Relaxed structures: Pm-3n Mo3Ge(100) on Pm-3m Sr3SnO(100)

1 cell of Mo3Ge(100) on 1 of Sr3SnO(100), with [001] along [010]; the film is strained by +4.0% and +4.0% in the plane and −1.7% along its normal. The learned potential PET-MAD placed the film on the substrate, for up to three pairs of terminations. DFT then relaxed up to 6 Å on each side of the interface, with the rest of the substrate held and the rest of the film rigid, and the same atoms of each slab alone.

The interface (5 Ge, 15 Mo, 3 O, 3 Sn and 9 Sr atoms), relaxed in r2SCAN+rVV10:
35
Lattice="5.1311 0 0 0 5.1311 0 0 0 40.32" pbc="T T F"
Sr 5.123 2.56 7.226
Sr 2.558 5.125 7.216
O 2.562 2.559 7.391
Sn 5.129 0 9.718
Sr 2.563 2.562 9.822
Sr 2.566 0 12.398
Sr 0 2.566 12.398
O 2.566 2.566 12.398
Sn 0 0 14.963
Sr 2.566 2.566 14.963
Sr 0.001 2.57 17.471
O 2.567 2.57 17.496
Sr 2.567 0.002 17.58
Sn 0.002 0.025 19.91
Sr 2.568 2.559 20.252
Ge 0.003 2.543 22.5
Mo 1.327 5.104 22.506
Mo 3.81 5.104 22.506
Mo 2.569 2.562 23.431
Mo 0.004 1.255 24.825
Mo 0.003 3.853 24.828
Ge 2.569 5.115 24.833
Mo 2.569 2.541 25.895
Ge 0.003 2.556 27.188
Mo 1.292 5.122 27.186
Mo 3.845 5.12 27.186
Mo 2.57 2.569 28.422
Ge 2.571 0 29.535
Mo 0.006 1.276 29.595
Mo 0.004 3.803 29.572
Mo 2.571 2.603 30.931
Mo 1.269 0.014 31.839
Mo 3.877 0.015 31.835
Ge 0.007 2.57 32.103
Mo 2.576 1.715 33.123

The strained slab of Pm-3n Mo3Ge(100) alone (5 Ge and 15 Mo atoms), relaxed in r2SCAN+rVV10:
20
Lattice="5.1311 0 0 0 5.1311 0 0 0 24" pbc="T T F"
Ge 0.004 2.556 6.612
Mo 1.234 5.12 6.856
Mo 3.907 5.117 6.856
Mo 2.57 2.55 7.627
Mo 0.005 1.284 9.045
Mo 0.004 3.833 9.048
Ge 2.57 5.112 9.067
Mo 2.57 2.544 10.115
Ge 0.004 2.56 11.411
Mo 1.293 5.126 11.41
Mo 3.846 5.124 11.409
Mo 2.571 2.572 12.645
Ge 2.572 0.004 13.759
Mo 0.007 1.28 13.818
Mo 0.005 3.806 13.795
Mo 2.572 2.607 15.155
Mo 1.27 0.018 16.063
Mo 3.878 0.019 16.058
Ge 0.007 2.573 16.326
Mo 2.577 1.719 17.346

The interface (5 Ge, 15 Mo, 3 O, 3 Sn and 9 Sr atoms), relaxed in r2SCAN+rVV10:
35
Lattice="5.1311 0 0 0 5.1311 0 0 0 38.4" pbc="T T F"
Sr 5.123 2.56 6.585
Sr 2.558 5.125 6.576
O 2.562 2.559 6.75
Sn 5.129 0 9.078
Sr 2.563 2.562 9.181
Sr 2.566 0 11.757
Sr 0 2.566 11.757
O 2.566 2.566 11.757
Sn 0 0 14.323
Sr 2.566 2.566 14.323
O 2.564 2.566 16.831
Sr 5.13 2.566 16.813
Sr 2.563 0 16.915
Sr 2.566 2.566 19.391
Sn 5.124 0.001 19.575
Mo 2.555 0 21.263
Mo 5.117 1.248 22.321
Ge 2.551 2.566 22.317
Mo 5.117 3.884 22.32
Mo 2.551 0.001 23.542
Ge 5.117 0 24.717
Mo 1.258 2.566 24.719
Mo 3.843 2.566 24.719
Mo 2.551 0.001 25.972
Mo 5.114 1.278 27.126
Ge 2.55 2.566 27.125
Mo 5.117 3.855 27.127
Mo 2.553 0.001 28.401
Ge 5.118 0.001 29.441
Mo 1.273 2.565 29.497
Mo 3.825 2.565 29.494
Mo 2.557 0.001 30.904
Mo 5.12 1.333 31.644
Mo 5.125 3.796 31.644
Ge 2.556 2.564 31.878

The strained slab of Pm-3n Mo3Ge(100) alone (5 Ge and 15 Mo atoms), relaxed in r2SCAN+rVV10:
20
Lattice="5.1311 0 0 0 5.1311 0 0 0 24" pbc="T T F"
Mo 3.134 0.001 6.659
Ge 2.424 2.567 7.605
Mo 5.044 1.278 7.895
Mo 5.044 3.857 7.895
Mo 2.506 0.002 8.919
Ge 5.074 0.002 10.206
Mo 1.293 2.568 10.167
Mo 3.833 2.568 10.159
Mo 2.516 0.002 11.389
Mo 5.109 1.28 12.578
Ge 2.544 2.567 12.576
Mo 5.112 3.857 12.578
Mo 2.548 0.003 13.853
Ge 5.113 0.002 14.892
Mo 1.268 2.566 14.949
Mo 3.82 2.567 14.946
Mo 2.552 0.002 16.355
Mo 5.115 1.335 17.096
Mo 5.12 3.797 17.095
Ge 2.551 2.566 17.33

The interface (5 Ge, 15 Mo, 3 O, 3 Sn and 9 Sr atoms), relaxed in r2SCAN+rVV10:
35
Lattice="5.1311 0 0 0 5.1311 0 0 0 40.32" pbc="T T F"
Sr 2.561 2.565 7.262
Sn 5.126 0.001 7.621
Sr 2.563 0.001 10.003
O 2.562 2.564 9.969
Sr 5.128 2.568 10.006
Sn 0 0 12.604
Sr 2.566 2.566 12.604
Sr 2.566 0 15.17
Sr 0 2.566 15.17
O 2.566 2.566 15.17
Sr 2.572 2.574 17.716
Sn 5.122 0.01 17.768
O 2.608 2.582 20.228
Sr 2.477 0.02 20.33
Sr 5.103 2.582 20.253
Mo 2.483 2.598 22.365
Ge 3.094 0.037 23.383
Mo 0.505 1.325 23.534
Mo 0.505 3.88 23.529
Mo 3.037 2.607 24.706
Mo 1.713 0.04 25.864
Mo 4.275 0.042 25.887
Ge 0.456 2.607 25.883
Mo 3.012 2.605 27.111
Ge 3.015 0.041 28.278
Mo 0.451 1.331 28.281
Mo 0.449 3.884 28.28
Mo 3.018 2.607 29.555
Mo 4.291 0.04 30.648
Ge 0.453 2.607 30.595
Mo 1.739 0.04 30.651
Mo 3.022 2.607 32.057
Mo 0.459 1.271 32.797
Mo 0.454 3.939 32.798
Ge 3.021 0.04 33.032
